Relaxed crystal structures

BaWC2 (Pnma), relaxed in r2SCAN:
{"group": "Pnma", "cell": {"a": 6.282, "b": 6.275, "c": 8.025}, "sites": [["Ba", "4c", 0.1172, 0.25, 0.3736], ["W", "4c", 0.0709, 0.25, 0.8686], ["C", "4a", 0, 0, 0], ["C", "4c", 0.3788, 0.25, 0.8272]]}

ScAlCTe (Pna21), relaxed in r2SCAN:
{"group": "Pna2_1", "cell": {"a": 5.978, "b": 8.384, "c": 6.411}, "sites": [["C", "4a", 0.0761, 0.1382, 0], ["Te", "4a", 0.4043, 0.1069, 0.5056], ["Al", "4a", 0.3829, 0.187, 0.9299], ["Sc", "4a", -0.0591, 0.0774, 0.3066]]}

ScAlCTe (P41), relaxed in r2SCAN:
{"group": "P4_1", "cell": {"a": 6.336, "c": 8.398}, "sites": [["C", "4a", 0.2795, 0.8095, 0], ["Sc", "4a", 0.2159, 0.6176, 0.2095], ["Al", "4a", 0.1057, 0.7348, 0.8181], ["Te", "4a", 0.6909, 0.2227, 0.028]]}

Al2CTe (P41212), relaxed in r2SCAN:
{"group": "P4_12_12", "cell": {"a": 6.305, "c": 7.689}, "sites": [["Al", "8b", 0.1018, 0.22, 0.3089], ["C", "4a", 0.705, 0.705, 0], ["Te", "4a", 0.3017, 0.3017, 0]]}

ScC6As (P63mc), relaxed in r2SCAN:
{"group": "P6_3mc", "cell": {"a": 7.395, "c": 6.344}, "sites": [["Sc", "2a", 0, 0, 0], ["C", "6c", 0.1333, 0.8667, 0.2402], ["C", "6c", 0.2088, 0.7912, 0.3607], ["As", "2b", "1/3", "2/3", 0.5266]]}

AlC6As (P63mc), relaxed in r2SCAN:
{"group": "P6_3mc", "cell": {"a": 7.643, "c": 5.431}, "sites": [["Al", "2a", 0, 0, 0], ["C", "6c", 0.1238, 0.8762, 0.2233], ["C", "6c", 0.2099, 0.7901, 0.3069], ["As", "2b", "1/3", "2/3", 0.4809]]}

BaC6Te (R3c), relaxed in r2SCAN:
{"group": "R3c", "cell": {"a": 7.713, "c": 18.662}, "sites": [["Te", "6a", 0, 0, 0], ["Ba", "6a", 0, 0, 0.7819], ["C", "18b", 0.2174, 0.2117, 0.9295], ["C", "18b", 0.3437, 0.3167, 0.884]]}

SnC2 (Pa-3), relaxed in PBEsol:
{"group": "Pa-3", "cell": {"a": 5.374}, "sites": [["Sn", "4a", 0, 0, 0], ["C", "8c", 0.4287, 0.4287, 0.4287]]}

SnC2 (Pa-3), relaxed in r2SCAN:
{"group": "Pa-3", "cell": {"a": 5.405}, "sites": [["Sn", "4a", 0, 0, 0], ["C", "8c", 0.4294, 0.4294, 0.4294]]}

HfGeC6 (P63mc), relaxed in r2SCAN:
{"group": "P6_3mc", "cell": {"a": 7.316, "c": 6.336}, "sites": [["Hf", "2a", 0, 0, 0], ["C", "6c", 0.1315, 0.8685, 0.2406], ["C", "6c", 0.2073, 0.7927, 0.365], ["Ge", "2b", "1/3", "2/3", 0.554]]}

ThGeC6 (P63mc), relaxed in PBEsol:
{"group": "P6_3mc", "cell": {"a": 7.701, "c": 7.424}, "sites": [["Th", "2a", 0, 0, 0], ["C", "6c", 0.1294, 0.8706, 0.2505], ["C", "6c", 0.2112, 0.7888, 0.3329], ["Ge", "2b", "1/3", "2/3", 0.4818]]}

SnGeC6 (P63mc), relaxed in PBEsol:
{"group": "P6_3mc", "cell": {"a": 8.236, "c": 6.275}, "sites": [["Sn", "2a", 0, 0, 0], ["C", "6c", 0.1184, 0.8816, 0.2498], ["C", "6c", 0.2059, 0.7941, 0.249], ["Ge", "2b", "1/3", "2/3", 0.26]]}

ThHfGe2C12 (P3m1), relaxed in PBEsol:
{"group": "P3m1", "cell": {"a": 7.414, "c": 6.888}, "sites": [["Hf", "1a", 0, 0, 0], ["Th", "1a", 0, 0, 0.5042], ["C", "3d", 0.1308, 0.8692, 0.2207], ["C", "3d", 0.2094, 0.7906, 0.3272], ["Ge", "1b", "1/3", "2/3", 0.4971], ["C", "3d", 0.8685, 0.1315, 0.7763], ["C", "3d", 0.7908, 0.2092, 0.8861], ["Ge", "1c", "2/3", "1/3", 0.0591]]}

HfSnC6 (P63mc), relaxed in r2SCAN:
{"group": "P6_3mc", "cell": {"a": 7.292, "c": 6.46}, "sites": [["Hf", "2a", 0, 0, 0], ["C", "6c", 0.1311, 0.8689, 0.2438], ["C", "6c", 0.1966, 0.8034, 0.3879], ["Sn", "2b", "1/3", "2/3", 0.6138]]}

Al2CTe (Pna21), relaxed in HSEsol:
{"group": "Pna2_1", "cell": {"a": 6.324, "b": 7.59, "c": 6.092}, "sites": [["C", "4a", 0.0563, 0.1275, 0], ["Te", "4a", 0.4207, 0.1234, 0.5014], ["Al", "4a", 0.3547, 0.1807, 0.9395], ["Al", "4a", 0.0399, 0.0677, 0.314]]}
